Relaxed structures: Si0.90625Ge0.09375/Si0.40625Ge0.5Sn0.09375 on Ge(110)

Each layer is strained to the substrate's lattice, and an alloy is one quasirandom cell.

Bulk Si0.90625Ge0.09375, strained in its (110) plane (3 Ge and 29 Si atoms), relaxed in r2SCAN+rVV10:
32
Lattice="7.9903 0 0 0 11.3 0 0 0 7.5935" pbc="T T T"
Si 1.994 4.248 0.953
Si 5.995 4.239 0.957
Si 3.995 5.604 0.978
Si 7.989 5.625 0.955
Si 1.994 9.928 0.977
Si 5.997 9.903 0.955
Si 3.998 11.29 0.953
Si 7.988 11.295 0.957
Si 0.001 1.44 2.843
Si 3.994 1.436 2.843
Si 1.994 2.812 2.843
Si 5.996 2.803 2.848
Si 0.002 7.073 2.844
Si 3.992 7.069 2.844
Si 5.993 8.439 2.824
Si 1.997 8.463 2.847
Si 0.024 0.019 4.738
Si 3.973 0.013 4.743
Si 1.994 4.246 4.743
Si 5.995 4.24 4.738
Si 3.999 5.609 4.718
Si 7.986 5.63 4.741
Si 1.994 9.93 4.717
Ge 5.998 9.911 4.741
Si 0.004 1.433 6.649
Si 3.991 1.433 6.649
Si 1.997 2.816 6.649
Si 5.993 2.81 6.644
Ge 4.02 7.052 6.648
Si 7.967 7.05 6.648
Ge 1.97 8.48 6.645
Si 6.019 8.461 6.668

Bulk Si0.40625Ge0.5Sn0.09375, strained in its (110) plane (16 Ge, 13 Si and 3 Sn atoms), relaxed in r2SCAN+rVV10:
32
Lattice="7.9903 0 0 0 11.3 0 0 0 7.9677" pbc="T T T"
Ge 1.991 4.329 1.019
Si 5.999 4.322 1.021
Si 7.978 5.646 1.019
Si 4.003 5.673 0.998
Si 1.883 9.757 1.005
Ge 6.116 9.755 1.007
Si 0.037 11.235 1
Sn 3.973 11.193 1.097
Ge 0.023 1.408 2.942
Si 3.976 7.059 2.937
Si 5.996 8.325 2.904
Si 3.975 1.511 3.036
Ge 2.008 2.882 3.002
Ge 5.984 2.851 2.966
Ge 0.015 7.037 2.956
Si 1.985 8.419 2.953
Ge 3.903 0.013 4.858
Ge 0.079 0.05 4.984
Si 1.973 4.296 4.964
Ge 6.02 4.292 4.968
Ge 0.031 5.672 4.958
Ge 3.966 5.699 4.982
Ge 1.985 9.812 4.957
Sn 5.991 9.815 4.962
Sn 3.982 1.517 6.911
Ge 0.028 1.419 7.027
Ge 1.897 2.984 6.963
Ge 6.102 2.952 7.011
Ge 0.015 7.029 7.002
Si 3.977 7.06 7.025
Si 2.004 8.439 6.997
Si 5.981 8.346 7.051

A superlattice of the two layers (38 Ge, 84 Si and 6 Sn atoms), relaxed in r2SCAN:
128
Lattice="7.9903 0 0 0 11.3 0 0 0 31.1224" pbc="T T T"
Si 3.985 5.654 0.938
Si 1.983 4.319 1.007
Si 6.009 4.317 0.982
Si 0.011 5.665 1.021
Si 1.991 9.864 0.952
Si 6.004 9.858 0.989
Si 0.006 11.252 0.953
Si 3.995 11.168 1.095
Si 0.001 1.432 2.822
Si 1.998 2.802 2.834
Si 5.993 2.804 2.826
Si 3.995 7.078 2.842
Si 3.995 1.425 2.875
Si 0.002 7.083 2.9
Si 1.99 8.448 2.857
Si 6.003 8.431 2.866
Si 0.022 0.028 4.738
Si 1.995 4.229 4.744
Si 5.995 4.223 4.738
Si 3.999 5.595 4.706
Si 1.995 9.941 4.713
Si 3.973 0.024 4.774
Si 7.986 5.608 4.758
Ge 5.995 9.922 4.759
Ge 4.021 7.045 6.643
Ge 1.967 8.476 6.64
Si 0.005 1.433 6.657
Si 3.99 1.434 6.667
Si 1.999 2.813 6.659
Si 5.991 2.807 6.656
Si 7.966 7.041 6.654
Si 6.022 8.455 6.672
Si 5.996 9.897 8.549
Si 3.998 11.281 8.54
Si 1.993 4.247 8.552
Si 5.996 4.238 8.563
Si 3.994 5.602 8.581
Si 7.989 5.625 8.557
Si 1.995 9.923 8.575
Si 7.988 11.289 8.559
Si 0.001 1.432 10.449
Si 3.993 1.423 10.415
Si 1.996 2.801 10.434
Si 0.002 7.082 10.436
Si 5.99 8.439 10.419
Si 5.993 2.794 10.45
Si 3.992 7.067 10.456
Si 1.998 8.466 10.457
Si 3.973 0.01 12.305
Si 1.982 4.249 12.32
Si 6.006 4.246 12.332
Si 3.996 5.601 12.337
Si 7.987 5.62 12.307
Si 1.991 9.925 12.343
Ge 5.997 9.908 12.335
Si 0.02 0.012 12.352
Si 3.994 1.53 14.104
Si 1.982 2.815 14.207
Si 6.008 2.834 14.246
Si 7.96 7.003 14.22
Si 6.04 8.414 14.223
Si 0.004 1.417 14.274
Ge 4.023 7.048 14.278
Ge 1.945 8.439 14.262
Sn 3.973 0.005 16.145
Ge 2.001 4.256 16.145
Si 7.964 5.601 16.137
Si 5.983 4.24 16.179
Si 4.013 5.621 16.225
Si 1.887 9.823 16.232
Ge 6.104 9.8 16.17
Si 0.026 11.279 16.194
Si 5.989 8.326 18.048
Ge 0.023 1.416 18.149
Ge 0.015 7.02 18.083
Si 3.974 7.047 18.126
Si 1.99 8.427 18.134
Si 3.97 1.516 18.188
Ge 5.984 2.847 18.167
Ge 2.004 2.894 18.193
Ge 3.902 11.297 20.004
Si 1.973 4.311 20.148
Ge 6.019 4.306 20.149
Ge 0.03 5.692 20.124
Ge 1.983 9.797 20.147
Sn 5.994 9.799 20.128
Ge 0.08 0.039 20.171
Ge 3.965 5.713 20.179
Sn 3.984 1.506 22.073
Ge 1.9 2.984 22.139
Ge 0.029 1.417 22.205
Ge 6.103 2.953 22.184
Ge 0.015 7.037 22.182
Si 3.978 7.067 22.217
Si 2.007 8.443 22.19
Si 5.979 8.353 22.237
Si 4.006 5.676 24.145
Si 0.038 11.243 24.148
Ge 1.994 4.33 24.168
Si 5.998 4.323 24.162
Si 7.978 5.647 24.166
Si 1.882 9.764 24.157
Ge 6.117 9.764 24.163
Sn 3.971 11.207 24.263
Ge 0.025 1.417 26.084
Ge 5.987 2.862 26.11
Ge 0.016 7.029 26.114
Si 3.978 7.065 26.073
Si 5.999 8.328 26.06
Si 1.986 8.419 26.092
Si 3.976 1.526 26.219
Ge 2.006 2.895 26.163
Ge 3.902 0.028 28.053
Ge 0.085 0.056 28.118
Si 1.985 4.298 28.136
Ge 6.009 4.292 28.117
Ge 0.03 5.685 28.143
Ge 3.968 5.715 28.113
Ge 1.992 9.818 28.082
Sn 5.991 9.82 28.122
Ge 0.03 1.435 30.147
Ge 6.078 2.928 30.145
Ge 1.919 2.988 30.147
Si 3.977 7.068 30.148
Si 2.032 8.486 30.131
Sn 3.974 1.427 30.203
Ge 0.022 7.083 30.182
Si 5.96 8.398 30.251
